Relaxed structures from a DFT study of a Si dangling bond (backed by three N) near the interface of SiO2 on Si3N4

They can include metastable forms and reference structures, such as a clean host or a free molecule. Learned potentials proposed many of the starting structures, and made any amorphous part.

A periodic cell (H21N162O150Si194, net moment 1 μB), relaxed in HSE06:
527
Lattice="11.3 11.3 0 -11.3 11.3 0 0.0291 0.0511 25.4063" pbc="T T T"
O -4.998 10.148 0.143
O 6.302 10.149 0.143
Si -4.434 8.628 0.245
Si 6.866 8.629 0.244
Si -8.084 9.73 0.311
Si 3.216 9.731 0.311
O -0.804 10.59 0.328
O 10.496 10.59 0.328
O -2.288 5.9 0.362
N 1.792 6.476 0.354
N -0.582 7.872 0.438
O -2.288 17.199 0.36
N 1.792 17.776 0.353
N -0.582 19.172 0.438
Si -1.668 2.258 0.699
Si -1.668 13.558 0.699
O 4.999 5.923 0.791
N -7.107 8.37 0.815
N 4.193 8.371 0.814
O 4.999 17.223 0.792
N 1.677 9.27 0.881
N 1.677 20.57 0.881
O -0.219 2.954 0.951
O -0.219 14.254 0.951
Si 1.152 2.033 1.065
N -7.522 11.147 1.091
N 3.778 11.147 1.092
Si 1.152 13.332 1.065
Si -5.169 16.1 1.082
Si 6.131 16.1 1.084
N -3.001 3.101 1.299
Si 3.481 3.839 1.331
Si -5.791 10.913 1.288
Si 5.509 10.913 1.288
N -3.001 14.4 1.297
Si 3.481 15.139 1.332
Si -1.29 6.618 1.412
Si -1.29 17.918 1.411
N -5.031 12.34 1.625
N 6.269 12.34 1.627
O -8.745 13.851 1.682
O 2.556 13.851 1.683
N -6.209 14.817 1.726
N 5.091 14.817 1.727
N -4.674 7.967 1.83
N 6.626 7.967 1.829
N -2.036 12.177 1.83
N 9.264 12.177 1.831
Si -0.679 11.133 1.885
Si 10.621 11.134 1.885
N -0.096 5.514 2.01
Si 1.524 6.139 1.975
N -0.095 16.814 2.009
Si 1.524 17.439 1.974
Si -3.525 12.902 2.08
Si 7.775 12.902 2.082
N 0.678 0.888 2.216
N 0.678 12.188 2.217
N 2.716 4.97 2.342
N 2.716 16.27 2.342
N -4.187 5.287 2.43
Si -6.267 8.42 2.377
Si 5.033 8.42 2.376
N -4.187 16.587 2.429
Si 1.304 9.198 2.577
Si 1.304 20.498 2.576
Si -5.781 13.461 2.725
Si 5.519 13.46 2.727
Si -3.265 3.898 2.809
N -6.096 10.059 2.803
N 5.204 10.059 2.803
Si -3.265 15.198 2.807
N -2.151 7.111 2.898
H -1.028 9.06 2.944
N -0.317 9.777 2.855
Si -7.544 11.024 2.886
Si 3.756 11.023 2.887
N -2.151 18.411 2.896
H -1.028 20.36 2.943
N -0.317 21.077 2.855
Si -3.906 6.926 2.954
Si -3.906 18.226 2.952
N 1.473 7.549 3.082
N 1.473 18.848 3.082
N -4.225 13.851 3.415
N 7.075 13.851 3.417
Si -0.321 4.621 3.461
H 3.621 6.891 3.468
N -8.917 10.187 3.513
N 2.383 10.187 3.514
Si -0.321 15.92 3.46
H 3.62 18.192 3.469
N -6.994 12.569 3.633
N 4.306 12.569 3.635
N 0.874 3.426 3.742
N -1.81 3.85 3.744
N -6.898 7.489 3.688
N 4.402 7.488 3.687
N 0.874 14.725 3.742
N -1.81 15.149 3.742
Si 0.708 1.695 3.829
Si 2.378 4.24 3.849
Si 0.707 12.994 3.829
Si 2.378 15.54 3.85
H -1.569 1.883 4.104
H -1.57 13.181 4.105
N -0.836 1.282 4.446
N -0.836 12.581 4.447
Si -1.648 6.718 4.533
Si -1.648 18.018 4.531
N -0.142 5.999 4.646
N -4.48 7.38 4.578
N 6.821 7.381 4.576
N -0.142 17.298 4.645
N 2.41 5.665 4.733
Si 1.341 6.919 4.726
N 2.41 16.966 4.733
Si 1.341 18.219 4.726
N -9.341 12.441 4.901
N 1.958 12.441 4.903
N 3.428 3.524 4.994
N 3.427 14.824 4.995
N -2.868 5.557 5.11
Si -9.41 10.717 5.099
Si 1.89 10.717 5.1
Si -7.777 13.161 5.104
Si 3.522 13.161 5.106
N -2.867 16.857 5.108
Si -6.061 7.204 5.158
Si 5.239 7.204 5.156
H -3.883 13.76 5.202
H 7.416 13.762 5.204
Si -2.274 4.024 5.461
Si -2.274 15.323 5.458
N 0.323 10.411 5.673
N 0.323 21.712 5.671
N -2.04 7.778 5.844
Si -1.02 11.606 5.779
Si 10.28 11.608 5.778
N -2.04 19.079 5.842
Si -3.52 6.85 5.919
Si -3.519 18.15 5.917
Si 3.306 4.987 5.959
N 4.866 5.662 6.015
N -3.239 14.011 5.96
N 8.061 14.012 5.962
Si 3.305 16.287 5.961
N 4.865 16.963 6.018
N 1.857 7.694 6.213
N -8.233 10.14 6.239
N 3.067 10.14 6.24
N 1.856 18.994 6.213
N -2.382 10.679 6.272
N 8.917 10.681 6.27
H -0.463 5.012 6.373
H -5.752 10.665 6.423
H 5.549 10.666 6.425
H -0.464 16.311 6.373
N 5.06 8.271 6.55
N -6.241 8.271 6.552
N -1.134 4.31 6.66
N -7.125 12.83 6.681
N 4.174 12.83 6.683
N -1.135 15.608 6.658
Si -7.949 8.52 6.796
Si 3.353 8.52 6.796
Si -2.01 9.082 6.892
Si -2.01 20.384 6.889
Si -7.024 11.128 6.969
Si 4.276 11.128 6.971
N -0.572 0.849 7.315
N -0.573 12.148 7.316
N 2.283 5.166 7.372
N -4.302 6.553 7.393
Si 0.35 10.636 7.379
N 2.28 16.466 7.372
Si -5.509 16.569 7.427
Si 5.789 16.569 7.429
N -4.301 17.853 7.39
Si 0.35 21.938 7.377
Si -3.834 13.786 7.549
Si 7.466 13.788 7.552
N -5.239 14.84 7.647
N 6.06 14.841 7.65
Si 1.833 6.788 7.741
N -3.612 9.159 7.733
N 7.689 9.16 7.731
Si -3.325 10.893 7.744
Si 7.975 10.894 7.743
Si 1.83 18.089 7.741
Si -4.978 8.133 7.847
Si 6.324 8.132 7.844
N -0.545 9.281 7.949
N -4.508 12.167 7.913
N 6.792 12.169 7.915
N -0.545 20.582 7.946
N -9.672 11.506 8.138
N 1.627 11.507 8.139
Si -6.624 13.844 8.083
Si 4.674 13.844 8.086
Si -1.048 3.794 8.247
Si -1.052 15.094 8.247
N 0.585 3.156 8.27
N 3.168 7.688 8.324
N 0.581 14.456 8.273
N 3.165 18.988 8.324
Si 0.53 1.492 8.408
Si 0.528 12.792 8.409
N -2.374 2.713 8.506
N -2.375 14.011 8.505
Si 1.958 4.061 8.629
Si 1.954 15.362 8.63
N -7.09 10.842 8.696
N 4.211 10.842 8.697
N 4.906 5.539 8.845
N 4.903 16.84 8.847
N 0.586 6.947 8.939
N -8.034 14.384 8.878
N 3.262 14.385 8.879
N 0.583 18.25 8.937
N -2.428 11.159 9.182
N 8.876 11.159 9.18
Si -5.64 11.668 9.23
Si 5.66 11.668 9.233
Si 0.24 8.601 9.296
Si 0.238 19.903 9.294
Si 4.302 7.012 9.435
Si -8.71 10.969 9.428
Si 2.59 10.968 9.428
Si 4.298 18.313 9.437
N -5.683 8.144 9.459
N 5.62 8.143 9.456
N -1.077 4.857 9.592
Si -1.894 12.754 9.578
Si 9.408 12.754 9.576
N -1.086 16.163 9.588
H -6.02 16.282 9.603
H 5.274 16.281 9.605
N -6.207 13.155 9.703
N 5.09 13.156 9.705
N 1.691 9.546 9.859
N 1.69 20.847 9.859
N -0.212 1.262 9.966
N -0.214 12.56 9.967
H -1.922 4.829 10.141
H -1.933 16.14 10.136
N 1.712 4.829 10.161
Si 0.25 5.739 10.202
N 1.703 16.132 10.161
Si 0.24 17.044 10.198
N -4.836 10.646 10.292
N 6.468 10.646 10.291
Si -7.736 13.594 10.411
Si 3.56 13.594 10.412
Si -3.251 11.177 10.672
Si 8.053 11.175 10.67
N -8.894 12.293 10.662
N 2.405 12.292 10.663
Si -5.431 9.136 10.838
Si 5.878 9.132 10.834
N -0.392 8.677 10.888
N -0.395 19.984 10.885
N 3.87 6.488 11.027
H -2.496 7.035 11.038
N -2.86 12.872 10.974
N 8.441 12.871 10.972
N 3.862 17.79 11.028
Si 2.932 5.02 11.345
Si 2.922 16.321 11.346
Si 0.652 0.856 11.365
Si 0.65 12.153 11.366
Si 1.178 9.207 11.458
Si 1.176 20.51 11.459
N -7.628 14.774 11.706
N 3.664 14.775 11.706
N -0.125 6.251 11.838
Si -1.323 7.534 11.766
N -0.134 17.55 11.836
Si -1.338 18.84 11.761
O -4.248 8.742 11.914
O 7.067 8.737 11.905
N -6.826 9.166 11.908
N 4.486 9.162 11.906
N -2.593 10.754 12.225
N 8.712 10.755 12.225
Si -7.535 7.633 12.312
Si 3.774 7.631 12.31
N -10.348 10.674 12.268
N 0.952 10.671 12.268
N 2.047 8.013 12.392
N 2.038 19.313 12.393
Si -2.215 12.465 12.484
Si 9.086 12.468 12.482
N -0.51 1.589 12.589
N -0.511 12.886 12.589
O 2.241 5.418 12.774
O 2.231 16.719 12.775
Si 1.161 6.616 12.928
O -5.69 16.036 12.934
O 5.602 16.035 12.932
Si 1.151 17.918 12.933
Si -3.858 9.934 12.993
Si 7.445 9.933 12.989
N -5.207 11.058 13.024
N 6.096 11.056 13.02
Si -6.769 14.833 13.25
Si 4.525 14.831 13.247
N -1.688 8.162 13.316
Si -6.681 10.236 13.306
Si 4.623 10.234 13.304
N -1.672 19.474 13.323
H -1.12 8.977 13.517
O -8.028 11.119 13.507
O 3.275 11.113 13.502
H -1.163 20.34 13.471
O -5.888 13.538 13.585
O 5.408 13.535 13.576
N -6.643 7.05 13.747
N 4.668 7.05 13.746
O -3.257 12.936 13.662
O 8.042 12.939 13.659
Si -9.588 10.745 13.788
Si 1.714 10.742 13.786
Si -5.291 5.96 13.909
O -3.844 6.751 13.887
Si -4.788 12.441 13.946
Si 6.512 12.442 13.941
Si -5.278 17.261 13.908
O -3.831 18.053 13.888
Si 0.119 1.88 14.128
Si 0.119 13.177 14.128
O 1.179 3.087 14.2
O 1.176 14.387 14.201
O 0.847 6.886 14.507
Si -2.888 7.939 14.515
O 0.842 18.186 14.512
Si -2.878 19.244 14.517
O 3.598 3.73 14.607
N -3.727 9.44 14.642
N 7.577 9.442 14.639
O -10.36 11.87 14.612
O 0.945 11.87 14.61
O 3.596 15.026 14.606
O 1.525 9.427 14.672
O 1.528 20.728 14.672
N -6.445 9.544 14.889
N 4.859 9.543 14.888
O -1.048 2.142 15.191
Si -6.777 7.917 15.237
Si 4.53 7.916 15.235
O -1.048 13.436 15.192
O -5.1 5.161 15.317
O -5.088 16.463 15.317
Si 2.244 3.292 15.417
Si 2.242 14.591 15.417
Si 1.543 8.023 15.451
O -4.902 11.829 15.459
O 6.398 11.831 15.454
Si 1.538 19.326 15.453
Si -5.01 10.191 15.622
Si 6.293 10.193 15.619
O 3.061 7.628 15.82
O 3.056 18.929 15.825
O -2.187 7.759 15.956
O -2.184 19.063 15.961
O -8.878 13.18 16.247
O 2.421 13.179 16.249
O -5.662 7.398 16.322
O 5.642 7.398 16.323
O 1.536 4.372 16.452
O 1.536 15.671 16.452
Si -4.964 5.969 16.706
Si -4.959 17.27 16.707
Si -1.054 1.985 16.791
O -0.791 5.801 16.831
Si -1.054 13.282 16.792
O -0.79 17.102 16.833
O 0.836 8.242 16.877
O 0.831 19.547 16.878
Si -1.998 6.792 17.233
O -5.141 9.967 17.233
O 6.163 9.97 17.231
O -2.542 12.845 17.167
O 8.758 12.847 17.166
Si -1.995 18.093 17.237
O 0.093 0.967 17.271
O -3.472 6.099 17.328
O 0.093 12.265 17.273
O -3.47 17.401 17.334
Si 0.216 4.668 17.392
Si -9.602 12.2 17.374
Si 1.698 12.199 17.375
Si 0.215 15.966 17.392
O -0.717 3.369 17.509
O -9.327 10.579 17.488
O 1.973 10.577 17.488
O -0.718 14.668 17.507
O -5.818 16.424 17.738
O 5.48 16.426 17.742
Si 1.225 9.253 18.098
Si 1.225 20.555 18.099
O -6.606 14.095 18.387
O 4.694 14.095 18.388
Si -5.457 10.77 18.612
Si 5.845 10.771 18.61
Si -3.318 13.086 18.55
Si 7.982 13.088 18.55
O -4.015 14.548 18.595
O 7.286 14.549 18.595
O -1.64 7.513 18.653
O -0.202 9.692 18.732
O -4.453 11.997 18.706
O 6.848 11.999 18.706
O -9.025 12.873 18.733
O 2.276 12.871 18.734
Si -5.487 15.212 18.737
Si 5.813 15.212 18.738
O -1.636 18.813 18.657
O -0.2 20.996 18.736
O -6.909 11.465 18.76
O 4.393 11.465 18.758
O 0.594 5.081 18.892
O 0.594 16.378 18.892
Si -7.462 12.943 19.136
Si 3.839 12.942 19.136
O 2.102 8.402 19.192
O 2.101 19.702 19.192
Si -1.319 8.843 19.544
Si -1.317 20.145 19.546
O -2.244 12.795 19.712
O 9.056 12.796 19.712
O -2.735 9.574 19.777
O 8.567 9.575 19.777
O -5.258 9.835 19.926
O 6.043 9.836 19.924
O 3.84 6.568 20.213
O -5.55 15.933 20.173
O 5.75 15.932 20.175
O 3.84 17.867 20.214
Si 0.741 4.966 20.493
Si 2.506 7.471 20.476
Si 0.741 16.264 20.493
Si 2.506 18.77 20.476
O 1.845 3.809 20.725
O -7.374 13.405 20.68
O 3.926 13.403 20.68
O 1.846 15.108 20.726
O 1.315 6.437 20.911
Si -3.927 9.84 20.855
Si 7.373 9.841 20.855
O 1.314 17.736 20.91
Si 4.843 5.615 21.08
O -0.694 8.744 21.051
Si 4.843 16.914 21.081
O -0.693 20.045 21.053
Si -2.329 12.286 21.244
Si 8.972 12.287 21.244
O -0.643 4.542 21.281
O -0.643 15.84 21.282
Si 3.137 3.241 21.511
O -3.633 11.322 21.494
O 7.668 11.323 21.493
Si 3.138 14.54 21.511
O -1.062 11.356 21.612
O 10.238 11.358 21.612
O 2.87 8.452 21.723
O 2.869 19.752 21.723
O -2.333 2.403 22.033
O 4 4.54 21.957
O -5.507 6.534 21.983
O 5.793 6.534 21.982
O -4.034 8.709 22.01
O 7.265 8.71 22.009
O -2.333 13.702 22.033
O 4 15.839 21.958
Si -0.464 9.952 22.139
Si -0.463 21.254 22.14
O -10.186 10.259 22.372
O 1.113 10.258 22.37
Si -1.257 3.552 22.453
Si -1.257 14.851 22.453
O -8.639 13.766 22.82
O 2.662 13.765 22.82
Si -4.491 7.404 22.878
Si 6.809 7.404 22.877
O -0.014 2.689 22.997
Si -9.117 9.203 22.968
Si 2.183 9.203 22.968
O -0.014 13.989 22.998
O -3.213 6.488 23.282
O -3.212 17.789 23.281
O -1.171 9.458 23.5
O -1.171 20.76 23.501
Si 1.406 2.947 23.682
O -1.975 4.331 23.681
Si 1.406 14.246 23.683
O -1.976 15.631 23.68
O 1.451 4.624 23.752
O 1.271 8.147 23.799
O 1.452 15.923 23.752
O 1.271 19.446 23.799
O 3.672 6.548 24.015
O 3.672 17.847 24.016
O -8.086 9.825 24.065
O 3.213 9.826 24.066
Si -2.968 5.363 24.435
N -5.191 7.788 24.395
N 6.109 7.789 24.394
Si -2.968 16.664 24.434
Si 2.536 5.508 24.589
Si 2.536 16.808 24.589
H -1.759 13.13 24.731
H 9.54 13.131 24.732
O 1.497 1.896 24.912
O 1.497 13.195 24.913
O -4.376 4.765 25.022
O -4.376 16.065 25.02
Si -6.595 7.167 25.139
Si 4.705 7.168 25.138
Si -1.344 9.27 25.091
Si -1.344 20.57 25.091
O 3.349 4.241 25.191
O 3.349 15.541 25.191
Si 1.073 7.994 25.39
O -2.861 8.886 25.357
O 8.439 8.887 25.357
Si 1.073 19.294 25.39
